Relaxed point defects in NaCs11Mg2Ge16 (P21)

Each is one defect in a periodic cell, named by the atoms that it adds and removes. Nearby atoms may have rearranged, and its site needn't be the most stable one. Unless it was free, the lattice is the bulk crystal's, which may come from another functional.

One Mg vacancy (Cs22Ge32Mg3Na2, charge -1, atomic moments summing to 0.4 μB), relaxed in r2SCAN:
59
Lattice="0.0357 0 13.4026 13.4696 0 0.0006 0 13.8703 0" pbc="T T T"
Cs 9.099 6.204 0.115
Ge 12.463 7.391 0.704
Ge 7.996 0.562 0.792
Ge 11.049 9.488 0.813
Cs 7.45 10.545 0.803
Ge 9.547 2.534 0.996
Na 12.796 3.256 1.064
Ge 13.173 9.509 2.182
Ge 7.437 2.618 2.383
Cs 3.369 2.395 2.51
Cs 3.444 9.352 2.545
Ge 11.062 8.047 2.854
Ge 9.451 1.018 2.991
Mg 0.058 6.901 3.204
Mg 6.889 0.032 3.302
Ge 4.316 12.867 3.644
Ge 2.58 5.866 3.693
Cs 10.278 11.44 4.016
Ge 0.476 4.275 4.082
Cs 10.171 4.601 4.089
Ge 6.366 11.32 4.275
Ge 2.461 4.288 5.634
Cs 6.104 3.393 5.686
Ge 0.953 6.295 5.749
Ge 4.293 11.405 5.701
Ge 5.788 13.423 5.793
Cs 0.663 10.307 5.858
Cs 2.23 0.638 6.449
Cs 4.434 7.661 6.519
Cs 9.35 0.596 6.819
Cs 11.2 7.607 6.945
Ge 7.784 6.404 7.534
Ge 9.233 4.348 7.7
Cs 7.473 10.574 7.699
Ge 11.137 11.236 7.661
Cs 12.913 3.395 7.845
Ge 12.737 13.278 8.241
Ge 7.122 4.338 9.062
Cs 3.317 4.542 9.268
Cs 2.988 11.657 9.461
Ge 12.813 11.104 9.59
Ge 9.193 5.821 9.73
Ge 10.741 12.636 9.721
Mg 6.66 6.966 10.003
Ge 4.113 7.992 10.343
Ge 1.407 1.136 10.428
Cs 9.905 9.294 10.745
Cs 10.347 2.288 10.802
Ge 6.09 9.628 10.893
Ge 0.476 3.201 11.535
Ge 2.807 2.67 12.312
Ge 4.024 9.502 12.343
Na 0.223 9.735 12.278
Cs 6.31 3.623 12.504
Ge 5.649 7.577 12.507
Ge 1.124 0.974 12.944
Cs 2.29 6.178 13.226
Cs 4.439 13.221 13.194
Cs 11.52 13.085 13.317

One Ge vacancy (Cs22Ge31Mg4Na2, charge +2), relaxed in r2SCAN:
59
Lattice="0.0357 0 13.4026 13.4696 0 0.0006 0 13.8703 0" pbc="T T T"
Cs 2.392 6.239 0.062
Cs 9.008 6.294 0.133
Cs 11.507 13.19 0.234
Ge 12.487 7.288 0.691
Ge 11.233 9.485 0.703
Ge 8.066 0.657 0.772
Cs 7.581 10.385 0.931
Ge 9.56 2.675 1.023
Na 12.548 3.931 1.255
Ge 13.348 9.409 2.095
Ge 7.421 2.67 2.372
Cs 3.634 9.283 2.595
Cs 3.535 2.479 2.662
Ge 11.127 8.137 2.804
Ge 9.476 1.133 2.997
Mg 6.947 0.074 3.279
Mg 0.052 6.889 3.258
Ge 4.404 12.84 3.538
Ge 2.561 5.865 3.807
Cs 10.4 11.529 4.015
Ge 0.434 4.273 4.117
Cs 9.967 4.775 4.118
Ge 6.493 11.383 4.266
Ge 4.359 11.387 5.591
Cs 6.062 3.474 5.711
Ge 2.386 4.253 5.711
Cs 0.763 10.162 5.711
Ge 5.759 13.464 5.747
Ge 0.906 6.279 5.822
Cs 2.222 0.575 6.136
Cs 4.434 7.673 6.507
Cs 9.135 0.72 6.74
Cs 11.13 7.574 6.906
Ge 12.599 13.193 7.528
Cs 12.709 3.366 7.62
Ge 7.717 6.464 7.585
Ge 9.122 4.39 7.745
Cs 7.433 10.511 7.68
Ge 11.113 11.196 7.714
Ge 7.016 4.416 9.115
Cs 3.346 11.557 9.223
Cs 3.258 4.69 9.264
Ge 13.057 11.224 9.316
Ge 10.88 12.802 9.589
Ge 9.131 5.862 9.774
Mg 13.318 13.828 10.008
Mg 6.626 7.031 10.061
Ge 4.084 8.041 10.393
Cs 10.028 9.322 10.736
Ge 2.167 1.135 10.821
Cs 9.651 2.214 10.803
Ge 6.078 9.675 10.982
Ge 0.052 2.05 11.878
Na 0.663 9.606 12.425
Ge 3.973 9.562 12.384
Ge 2.234 2.677 12.642
Cs 6.065 3.682 12.568
Ge 5.594 7.632 12.566
Cs 4.741 13.133 13.19

One Ge vacancy (Cs22Ge31Mg4Na2, charge -2), loosely relaxed in r2SCAN:
59
Lattice="0.0357 0 13.4026 13.4696 0 0.0006 0 13.8703 0" pbc="T T T"
Cs 4.08 13.145 0.012
Cs 9.074 6.193 0.083
Cs 11.939 13.45 0.189
Ge 12.483 7.588 0.619
Na 13.073 3.11 0.693
Ge 7.972 0.522 0.811
Ge 11.113 9.715 0.794
Cs 7.457 10.596 0.813
Ge 9.497 2.521 0.969
Ge 13.235 9.643 2.168
Ge 7.378 2.634 2.333
Cs 3.53 9.342 2.611
Cs 3.427 2.497 2.664
Ge 11.084 8.195 2.784
Ge 9.39 1.064 3.011
Mg 0.069 7.018 3.154
Mg 6.828 0.056 3.315
Ge 2.585 5.982 3.738
Ge 4.269 12.903 3.765
Ge 0.47 4.412 4.027
Cs 10.246 4.603 3.973
Cs 10.25 11.538 4.073
Ge 6.358 11.341 4.274
Cs 6.03 3.504 5.672
Ge 2.365 4.413 5.69
Ge 0.894 6.44 5.736
Cs 0.676 10.373 5.757
Ge 4.32 11.381 5.758
Ge 5.823 13.392 5.87
Cs 4.282 7.632 6.686
Cs 11.124 7.612 6.814
Cs 9.168 0.693 6.879
Cs 2.448 0.77 6.853
Ge 7.675 6.484 7.524
Cs 12.775 3.386 7.647
Ge 9.159 4.454 7.602
Ge 12.583 13.166 7.648
Cs 7.393 10.399 7.69
Ge 11.019 11.179 7.749
Ge 7.11 4.39 9.055
Ge 13.003 11.203 9.355
Cs 3.311 11.565 9.429
Cs 3.18 4.35 9.528
Ge 9.193 5.923 9.634
Ge 10.941 12.818 9.682
Mg 6.633 6.924 10.076
Mg 13.479 0.068 10.206
Ge 4.1 7.926 10.451
Ge 2.425 0.984 10.726
Cs 10.112 2.411 10.759
Cs 10.06 9.343 10.763
Ge 0.322 2.666 11.034
Ge 6.124 9.53 10.992
Cs 5.896 3.233 12.34
Ge 4.054 9.451 12.435
Na 0.547 9.888 12.373
Ge 5.621 7.482 12.609
Ge 2.139 2.323 12.841
Cs 2.197 6.008 13.181

One Ge vacancy (Cs22Ge31Mg4Na2, charge -4), relaxed in r2SCAN:
59
Lattice="0.0357 0 13.4026 13.4696 0 0.0006 0 13.8703 0" pbc="T T T"
Cs 11.321 13.232 0.134
Na 12.814 3.374 0.582
Ge 12.639 7.578 0.71
Ge 11.149 9.616 0.798
Ge 7.749 0.457 0.86
Ge 9.291 2.473 1.01
Cs 7.513 10.381 1.015
Ge 7.14 2.504 2.409
Ge 13.097 9.651 2.382
Cs 3.016 2.208 2.631
Cs 3.338 9.336 2.648
Ge 11.009 8.052 2.755
Ge 9.197 0.984 3.019
Mg 0.024 6.957 3.233
Mg 6.638 13.839 3.363
Ge 2.56 5.818 3.729
Ge 4.111 12.773 3.824
Cs 10.167 4.517 3.865
Ge 0.362 4.381 4.141
Cs 10.172 11.435 4.128
Ge 6.225 11.305 4.407
Cs 5.956 3.388 5.687
Ge 2.329 4.314 5.733
Ge 1.002 6.449 5.784
Cs 0.717 10.199 5.897
Ge 4.206 11.322 5.9
Ge 5.595 13.42 5.909
Cs 4.438 7.637 6.635
Cs 1.649 0.289 6.705
Cs 11.102 7.804 6.721
Cs 9.236 0.68 6.81
Ge 9.218 4.419 7.494
Ge 7.74 6.448 7.467
Ge 11.359 11.59 7.539
Cs 7.505 10.778 7.879
Cs 12.804 4.004 8.029
Ge 7.241 4.365 9.034
Cs 3.443 4.439 9.294
Ge 13.127 11.35 9.356
Ge 9.359 5.882 9.537
Cs 3.263 11.365 9.536
Ge 10.988 12.98 9.637
Mg 6.849 6.94 10.043
Mg 13.447 0.032 10.208
Ge 2.547 1.015 10.473
Ge 4.311 7.859 10.483
Cs 10.132 9.53 10.585
Cs 10.055 2.332 10.835
Ge 0.517 2.689 11.15
Ge 6.305 9.496 11.054
Na 0.162 9.895 12.071
Ge 2.716 2.636 12.392
Cs 6.228 3.563 12.498
Ge 4.26 9.312 12.512
Ge 5.914 7.4 12.622
Ge 1.148 0.698 12.719
Cs 4.446 13.077 13.226
Cs 9.415 6.149 13.337
Cs 2.346 6.15 13.261

One Ge vacancy (Cs22Ge31Mg4Na2, charge +1, atomic moments summing to 0.3 μB), relaxed in r2SCAN:
59
Lattice="0.0357 0 13.4026 13.4696 0 0.0006 0 13.8703 0" pbc="T T T"
Cs 2.402 6.242 0.062
Cs 9.017 6.295 0.16
Cs 11.563 13.264 0.202
Ge 12.486 7.32 0.689
Ge 11.225 9.52 0.725
Ge 8.02 0.665 0.755
Cs 7.537 10.549 0.839
Ge 9.551 2.659 1.018
Na 12.759 3.794 1.127
Ge 13.352 9.432 2.102
Ge 7.418 2.681 2.375
Cs 3.647 9.268 2.605
Cs 3.486 2.47 2.666
Ge 11.137 8.151 2.815
Ge 9.447 1.105 2.979
Mg 0.056 6.885 3.243
Mg 6.908 0.079 3.26
Ge 4.373 12.845 3.555
Ge 2.556 5.867 3.823
Cs 10.375 11.529 4.007
Ge 0.437 4.265 4.124
Cs 10.075 4.71 4.108
Ge 6.472 11.382 4.247
Ge 4.353 11.38 5.601
Cs 6.052 3.486 5.708
Ge 2.377 4.269 5.736
Cs 0.74 10.182 5.705
Ge 5.762 13.454 5.747
Ge 0.871 6.276 5.82
Cs 2.274 0.61 6.319
Cs 4.354 7.637 6.608
Cs 9.14 0.702 6.746
Cs 11.124 7.572 6.919
Ge 12.579 13.156 7.524
Ge 7.712 6.457 7.584
Cs 7.411 10.475 7.65
Ge 9.133 4.39 7.741
Ge 11.061 11.185 7.717
Cs 12.783 3.328 7.775
Ge 7.025 4.405 9.114
Ge 13.023 11.176 9.298
Cs 3.329 11.568 9.251
Cs 3.223 4.565 9.365
Ge 10.917 12.811 9.604
Ge 9.131 5.867 9.771
Mg 13.417 13.788 10
Mg 6.615 7.01 10.069
Ge 4.069 8.005 10.439
Ge 2.217 1.164 10.574
Cs 9.739 2.239 10.809
Cs 9.999 9.341 10.752
Ge 6.068 9.661 10.942
Ge 0.134 2.076 11.809
Na 0.658 9.629 12.424
Ge 4.001 9.581 12.394
Ge 2.268 2.682 12.604
Cs 6.03 3.67 12.561
Ge 5.626 7.657 12.589
Cs 4.473 13.271 13.165

One Ge vacancy (Cs22Ge31Mg4Na2, charge -1, atomic moments summing to 0.3 μB), relaxed in r2SCAN:
59
Lattice="0.0357 0 13.4026 13.4696 0 0.0006 0 13.8703 0" pbc="T T T"
Cs 9.044 6.209 0.09
Cs 11.754 13.389 0.173
Ge 12.466 7.546 0.623
Ge 7.986 0.531 0.806
Na 12.955 3.306 0.776
Ge 11.118 9.686 0.772
Cs 7.47 10.552 0.833
Ge 9.509 2.536 0.978
Ge 13.242 9.615 2.144
Ge 7.381 2.63 2.335
Cs 3.546 9.321 2.616
Cs 3.447 2.49 2.692
Ge 11.083 8.198 2.783
Ge 9.396 1.066 3.011
Mg 0.056 6.999 3.15
Mg 6.84 0.052 3.31
Ge 2.573 5.961 3.74
Ge 4.284 12.889 3.742
Ge 0.461 4.382 4.017
Cs 10.209 4.628 3.98
Cs 10.259 11.529 4.066
Ge 6.372 11.343 4.274
Cs 6.046 3.514 5.672
Ge 2.359 4.384 5.68
Ge 0.867 6.398 5.726
Cs 0.698 10.345 5.743
Ge 4.331 11.378 5.746
Ge 5.818 13.403 5.853
Cs 4.284 7.629 6.675
Cs 2.448 0.74 6.772
Cs 11.098 7.639 6.806
Cs 9.17 0.694 6.858
Ge 7.679 6.465 7.533
Ge 9.17 4.439 7.62
Cs 12.795 3.402 7.715
Cs 7.401 10.411 7.695
Ge 12.619 13.206 7.658
Ge 11.049 11.236 7.762
Ge 7.113 4.372 9.065
Cs 3.145 4.422 9.446
Ge 13.033 11.21 9.35
Cs 3.328 11.552 9.408
Ge 9.189 5.916 9.65
Ge 10.985 12.85 9.703
Mg 6.628 6.917 10.074
Mg 0.078 0.011 10.193
Ge 4.091 7.919 10.442
Ge 2.442 1.009 10.698
Cs 10.059 2.401 10.774
Cs 10.042 9.352 10.754
Ge 6.108 9.527 10.996
Ge 0.293 2.65 11.178
Cs 5.919 3.265 12.369
Ge 4.028 9.441 12.431
Na 0.559 9.837 12.366
Ge 5.608 7.479 12.603
Ge 2.145 2.366 12.788
Cs 2.247 6.069 13.247
Cs 4.231 13.128 13.361

One Ge vacancy (Cs22Ge31Mg4Na2, charge -3, atomic moments summing to 0.2 μB), relaxed in r2SCAN:
59
Lattice="0.0357 0 13.4026 13.4696 0 0.0006 0 13.8703 0" pbc="T T T"
Cs 11.258 13.176 0.073
Na 12.969 3.273 0.614
Ge 12.59 7.542 0.677
Ge 11.113 9.583 0.778
Ge 7.753 0.454 0.868
Ge 9.298 2.46 0.993
Cs 7.49 10.379 1.01
Ge 13.101 9.606 2.319
Ge 7.188 2.518 2.424
Cs 3.338 9.359 2.637
Cs 3.15 2.266 2.686
Ge 10.997 8.04 2.748
Ge 9.244 0.98 3.01
Mg 0.011 6.928 3.196
Mg 6.693 13.831 3.392
Ge 2.548 5.839 3.73
Ge 4.13 12.784 3.832
Cs 10.16 4.53 3.877
Cs 10.218 11.439 4.094
Ge 0.383 4.351 4.16
Ge 6.235 11.297 4.418
Cs 5.968 3.372 5.723
Ge 2.355 4.334 5.741
Ge 0.957 6.425 5.76
Cs 0.731 10.168 5.904
Ge 4.212 11.34 5.905
Ge 5.618 13.421 5.922
Cs 4.416 7.651 6.619
Cs 1.606 0.288 6.713
Cs 11.046 7.81 6.664
Cs 9.275 0.67 6.789
Ge 9.201 4.39 7.5
Ge 7.728 6.42 7.462
Ge 11.39 11.574 7.519
Cs 7.538 10.76 7.868
Cs 12.791 4.017 8.018
Ge 7.239 4.358 9.058
Cs 3.44 4.445 9.319
Ge 13.164 11.37 9.334
Ge 9.351 5.887 9.515
Cs 3.289 11.429 9.562
Ge 11.002 12.968 9.6
Mg 6.834 6.943 10.028
Mg 13.432 0.046 10.212
Ge 4.294 7.891 10.474
Ge 2.522 1.068 10.561
Cs 10.159 9.512 10.563
Cs 10.044 2.328 10.821
Ge 6.318 9.491 11.046
Ge 0.492 2.702 11.14
Na 0.176 9.934 12.088
Ge 2.635 2.683 12.491
Cs 6.194 3.527 12.507
Ge 4.262 9.358 12.496
Ge 5.857 7.398 12.597
Ge 1.081 0.705 12.749
Cs 9.381 6.136 13.315
Cs 2.346 6.211 13.261
Cs 4.397 13.102 13.313

One interstitial Cs atom (Cs23Ge32Mg4Na2, charge +1), relaxed in r2SCAN:
61
Lattice="0.0357 0 13.4026 13.4696 0 0.0006 0 13.8703 0" pbc="T T T"
Cs 9.17 6.265 0.157
Ge 7.929 0.684 0.747
Ge 12.609 7.598 0.685
Na 12.892 3.006 0.796
Cs 7.496 10.472 0.838
Ge 9.62 2.55 0.937
Ge 11.192 9.664 0.872
Ge 13.285 9.614 2.316
Ge 7.596 2.689 2.43
Cs 3.77 2.598 2.557
Cs 3.642 9.229 2.613
Ge 9.535 0.946 2.869
Ge 11.172 8.134 2.85
Cs 0.47 13.421 3.018
Mg 0.111 6.876 3.161
Mg 6.92 0.063 3.254
Ge 4.295 12.941 3.613
Ge 2.607 5.861 3.756
Ge 0.566 4.173 3.894
Cs 10.304 4.611 4.031
Cs 10.107 11.37 4.068
Ge 6.332 11.366 4.193
Ge 2.418 4.191 5.618
Ge 4.286 11.445 5.648
Cs 6.115 3.571 5.659
Ge 0.822 6.114 5.708
Ge 5.812 13.445 5.742
Cs 0.807 9.975 5.93
Cs 4.347 7.574 6.615
Cs 9.189 0.741 6.679
Cs 2.578 0.723 6.817
Cs 11.136 7.562 6.86
Ge 12.712 13.156 7.481
Cs 12.769 3.247 7.625
Ge 7.731 6.499 7.562
Ge 11.13 11.201 7.593
Ge 9.169 4.439 7.665
Cs 7.409 10.496 7.668
Ge 7.071 4.411 9.056
Ge 13.002 11.2 9.281
Cs 3.141 4.512 9.381
Cs 3.269 11.453 9.368
Ge 10.936 12.863 9.44
Ge 9.172 5.884 9.72
Mg 6.657 6.983 10.073
Mg 13.451 13.791 10.111
Ge 4.111 7.942 10.437
Ge 2.419 1.083 10.616
Cs 9.913 2.356 10.709
Cs 10.176 9.301 10.735
Ge 6.104 9.589 10.981
Ge 0.247 2.466 11.238
Ge 4.025 9.474 12.419
Cs 6.098 3.588 12.491
Ge 5.635 7.543 12.601
Ge 0.997 0.348 12.705
Ge 2.339 2.497 12.672
Na 0.742 10.035 12.7
Cs 11.049 13.072 13.12
Cs 4.561 13.153 13.152
Cs 2.301 6.106 13.274

One interstitial Na atom (Cs22Ge32Mg4Na3, charge +1), relaxed in r2SCAN:
61
Lattice="0.0357 0 13.4026 13.4696 0 0.0006 0 13.8703 0" pbc="T T T"
Cs 11.111 13.245 0.009
Cs 9.229 6.335 0.208
Ge 12.624 7.644 0.704
Ge 7.918 0.761 0.827
Ge 11.281 9.756 0.865
Cs 7.555 10.533 0.875
Ge 9.524 2.683 1.072
Na 13.023 2.877 1.135
Na 1.565 12.32 1.905
Ge 13.464 9.66 2.2
Ge 7.431 2.75 2.489
Cs 3.859 8.989 2.62
Cs 3.604 2.426 2.68
Ge 11.301 8.338 2.918
Ge 9.419 1.114 3.023
Mg 0.127 6.904 3.186
Mg 6.867 0.072 3.271
Ge 4.284 12.739 3.452
Ge 2.574 5.799 3.806
Ge 0.476 4.193 3.999
Cs 10.22 4.715 4.115
Cs 10.405 11.659 4.109
Ge 6.378 11.352 4.222
Ge 4.253 11.326 5.563
Cs 6.027 3.564 5.738
Ge 2.328 4.198 5.716
Ge 0.786 6.173 5.747
Ge 5.588 13.45 5.656
Cs 0.686 10.083 5.863
Cs 2.227 0.595 6.452
Cs 4.245 7.543 6.701
Cs 9.007 0.675 6.851
Cs 11.111 7.576 6.979
Ge 7.686 6.459 7.618
Cs 7.356 10.39 7.622
Ge 9.127 4.404 7.748
Ge 12.555 13.17 7.668
Cs 12.741 3.256 7.789
Ge 11.013 11.196 7.761
Ge 7.035 4.397 9.147
Cs 3.244 11.489 9.301
Cs 3.177 4.447 9.433
Ge 12.944 11.154 9.378
Ge 10.867 12.801 9.677
Ge 9.132 5.88 9.784
Mg 6.621 6.996 10.122
Mg 13.41 13.731 10.256
Ge 4.078 7.955 10.484
Ge 2.358 1.067 10.628
Cs 10.025 9.335 10.831
Cs 9.858 2.349 10.854
Ge 6.064 9.63 10.985
Ge 0.18 2.341 11.506
Ge 3.984 9.539 12.428
Na 0.598 10.051 12.413
Cs 6.062 3.738 12.644
Ge 5.618 7.623 12.646
Ge 2.408 2.453 12.703
Ge 1.163 0.241 12.815
Cs 4.802 13.221 12.913
Cs 2.271 6.106 13.286

One interstitial Mg atom (Cs22Ge32Mg5Na2, charge +2), relaxed in r2SCAN:
61
Lattice="0.0357 0 13.4026 13.4696 0 0.0006 0 13.8703 0" pbc="T T T"
Cs 9.137 6.289 0.014
Cs 11.607 13.149 0.308
Na 13.375 3.645 0.562
Ge 12.44 7.506 0.604
Ge 11.134 9.647 0.734
Cs 7.498 10.371 0.938
Ge 8.434 0.556 1.308
Ge 9.623 2.739 1.375
Ge 13.252 9.563 2.113
Cs 3.48 9.195 2.53
Cs 3.141 2.039 2.565
Ge 7.412 2.688 2.572
Ge 11.05 8.244 2.781
Mg 13.343 6.888 3.082
Mg 11.514 2.79 3.369
Ge 2.296 5.578 3.449
Mg 6.834 13.84 3.482
Ge 9.308 1.339 3.652
Ge 4.358 12.716 3.677
Ge 0.198 4.136 3.945
Cs 8.961 5.639 4.136
Cs 10.339 11.59 4.154
Ge 6.469 11.216 4.299
Ge 2.191 4.08 5.485
Ge 0.729 6.117 5.561
Ge 4.354 11.172 5.65
Cs 0.654 10.313 5.718
Cs 5.908 3.152 5.932
Ge 5.775 13.213 5.914
Cs 4.252 7.455 6.51
Cs 2.393 0.541 6.644
Cs 11.283 7.527 7.209
Cs 8.983 0.557 7.311
Cs 12.661 3.176 7.614
Ge 7.65 6.34 7.584
Ge 9.139 4.315 7.713
Cs 7.486 10.233 7.655
Ge 12.644 13.22 7.773
Ge 11.124 11.239 7.904
Ge 7.083 4.299 9.171
Cs 3.182 4.59 9.247
Cs 3.425 11.538 9.331
Ge 13.126 11.194 9.445
Ge 9.152 5.841 9.715
Ge 11.06 12.808 9.867
Mg 6.644 6.934 10.072
Mg 0.118 13.852 10.288
Ge 4.175 8.026 10.355
Ge 2.559 1.202 10.535
Cs 10 9.36 10.782
Cs 10.133 2.425 11.003
Ge 6.196 9.597 10.992
Ge 0.439 2.675 11.104
Ge 4.076 9.527 12.357
Na 0.477 10.01 12.359
Ge 2.595 2.783 12.453
Cs 6.102 3.681 12.627
Ge 5.639 7.557 12.566
Ge 1.193 0.718 12.757
Cs 2.254 6.356 13.06
Cs 4.571 13.138 13.188

One interstitial Mg atom (Cs22Ge32Mg5Na2, charge +1, atomic moments summing to 0.3 μB), relaxed in r2SCAN:
61
Lattice="0.0357 0 13.4026 13.4696 0 0.0006 0 13.8703 0" pbc="T T T"
Cs 9.144 6.313 0.089
Cs 11.582 13.259 0.285
Na 13.434 3.432 0.565
Ge 12.451 7.621 0.605
Ge 11.135 9.761 0.759
Cs 7.504 10.414 0.96
Ge 8.312 0.563 1.275
Ge 9.531 2.737 1.391
Ge 13.227 9.646 2.168
Cs 2.933 1.986 2.607
Ge 7.293 2.684 2.565
Cs 3.449 9.198 2.552
Ge 11.024 8.299 2.766
Mg 11.786 2.312 3.124
Mg 13.333 6.946 3.099
Ge 2.231 5.56 3.442
Mg 6.799 13.859 3.487
Ge 9.26 1.385 3.603
Ge 4.324 12.707 3.705
Ge 13.466 4.287 4.072
Cs 10.368 11.68 4.127
Cs 9.459 5.296 4.199
Ge 6.438 11.225 4.316
Ge 2.103 4.127 5.492
Ge 0.816 6.286 5.608
Ge 4.331 11.167 5.683
Cs 0.66 10.294 5.751
Cs 5.871 3.21 5.915
Ge 5.747 13.215 5.931
Cs 4.31 7.456 6.474
Cs 2.343 0.55 6.579
Cs 11.269 7.547 7.173
Cs 8.973 0.559 7.262
Cs 12.662 3.184 7.619
Ge 7.686 6.317 7.577
Cs 7.483 10.207 7.633
Ge 12.613 13.209 7.742
Ge 9.146 4.282 7.782
Ge 11.09 11.236 7.894
Ge 7.074 4.312 9.202
Cs 3.161 4.628 9.225
Cs 3.42 11.54 9.339
Ge 13.103 11.184 9.418
Ge 9.157 5.85 9.746
Ge 11.05 12.811 9.854
Mg 6.652 6.942 10.079
Mg 0.13 13.826 10.235
Ge 2.593 1.206 10.417
Ge 4.181 8.036 10.379
Cs 10.021 9.356 10.812
Cs 10.13 2.424 11.04
Ge 6.209 9.605 11
Ge 0.463 2.616 11.092
Ge 2.639 2.704 12.407
Ge 4.094 9.55 12.377
Na 0.468 10.095 12.417
Ge 1.284 0.604 12.649
Ge 5.649 7.575 12.584
Cs 6.106 3.717 12.672
Cs 2.247 6.328 13.089
Cs 4.684 13.203 13.194

One interstitial Ge atom (Cs22Ge33Mg4Na2, charge +2), loosely relaxed in r2SCAN:
61
Lattice="0.0357 0 13.4026 13.4696 0 0.0006 0 13.8703 0" pbc="T T T"
Cs 9.114 6.344 0.12
Cs 11.777 13.189 0.207
Ge 12.429 7.651 0.481
Na 13.338 3.541 0.624
Ge 11.143 9.788 0.712
Cs 7.507 10.326 0.981
Ge 9.921 2.791 1.497
Ge 8.823 0.55 1.6
Ge 13.29 9.648 2.039
Cs 3.485 9.105 2.464
Cs 2.262 1.381 2.624
Ge 7.687 2.8 2.652
Ge 11.082 8.341 2.716
Mg 13.352 6.941 2.915
Ge 11.981 2.17 3.067
Ge 2.03 5.192 3.141
Mg 6.908 0.031 3.421
Ge 4.511 12.658 3.505
Ge 9.603 1.623 3.842
Ge 13.211 4.203 4.006
Cs 10.476 11.719 4.124
Cs 9.68 5.402 4.329
Ge 6.62 11.266 4.311
Ge 1.979 3.925 5.265
Ge 0.71 6.121 5.391
Ge 4.424 11.208 5.539
Cs 0.657 10.245 5.675
Cs 5.907 3.294 5.83
Ge 5.791 13.29 5.811
Cs 4.296 7.491 6.514
Cs 2.438 0.51 6.631
Cs 8.899 0.54 7.388
Cs 11.401 7.477 7.431
Cs 12.608 3.012 7.55
Ge 7.681 6.3 7.617
Cs 7.508 10.196 7.643
Ge 12.67 13.133 7.671
Ge 9.146 4.274 7.851
Ge 11.108 11.195 7.861
Cs 3.221 4.536 9.194
Ge 7.056 4.286 9.25
Cs 3.418 11.534 9.259
Ge 13.116 11.142 9.394
Ge 9.114 5.847 9.814
Ge 11.093 12.81 9.789
Mg 6.62 6.939 10.097
Mg 0.168 13.802 10.157
Ge 4.15 8.046 10.301
Ge 2.628 1.225 10.374
Cs 9.976 9.408 10.808
Ge 6.148 9.618 11
Cs 10.14 2.429 11.074
Ge 0.46 2.538 11.156
Ge 3.983 9.552 12.298
Na 0.617 10.106 12.327
Ge 1.398 0.455 12.543
Ge 2.645 2.625 12.46
Ge 5.534 7.583 12.559
Cs 6.025 3.804 12.816
Cs 2.109 6.278 12.822
Cs 4.795 13.18 13.033

One interstitial Ge atom (Cs22Ge33Mg4Na2, charge -2), relaxed in r2SCAN:
61
Lattice="0.0357 0 13.4026 13.4696 0 0.0006 0 13.8703 0" pbc="T T T"
Cs 9.175 6.154 0.03
Ge 12.451 7.657 0.726
Ge 7.842 0.535 0.884
Ge 9.398 2.513 0.946
Ge 10.905 9.618 0.989
Cs 7.322 10.261 1.102
Ge 0.935 13.176 1.245
Na 12.537 1.645 2.105
Cs 3.079 2.186 2.448
Ge 7.34 2.637 2.408
Ge 12.903 9.596 2.489
Cs 3.112 9.726 2.482
Ge 10.857 7.948 2.845
Ge 9.378 1.072 2.999
Mg 13.415 6.946 3.207
Mg 6.841 0.029 3.398
Ge 2.506 5.945 3.625
Ge 4.366 12.876 3.82
Cs 10.12 4.581 3.968
Ge 0.428 4.35 4.054
Cs 10.411 11.64 4.066
Ge 6.454 11.314 4.426
Ge 2.441 4.362 5.571
Cs 6.011 3.404 5.679
Ge 0.922 6.352 5.745
Ge 4.37 11.374 5.829
Cs 0.789 10.321 5.852
Ge 5.894 13.367 5.98
Cs 4.468 7.634 6.396
Cs 2.409 0.692 6.501
Cs 11.102 7.675 6.652
Cs 9.184 0.721 6.824
Ge 7.768 6.379 7.458
Cs 12.862 3.342 7.56
Ge 9.29 4.384 7.559
Ge 12.634 13.275 7.571
Ge 11.136 11.268 7.73
Cs 7.508 10.453 7.809
Ge 7.269 4.322 9.047
Cs 3.294 4.568 9.247
Ge 13.09 11.321 9.33
Cs 3.362 11.466 9.501
Ge 9.337 5.904 9.552
Ge 11.001 12.916 9.609
Mg 6.804 6.903 10.007
Mg 0.118 0.059 10.138
Ge 4.308 7.964 10.326
Ge 2.605 1.093 10.384
Cs 10.248 2.499 10.806
Cs 10.35 9.263 10.793
Ge 0.469 2.691 11.026
Ge 6.366 9.45 11.08
Ge 2.644 2.738 12.292
Cs 6.148 3.443 12.422
Ge 4.223 9.345 12.412
Ge 5.709 7.317 12.51
Ge 1.152 0.762 12.663
Na 0.418 10.655 13.136
Cs 2.143 6.188 13.184
Cs 11.002 13.035 13.203
Cs 4.416 13.143 13.242
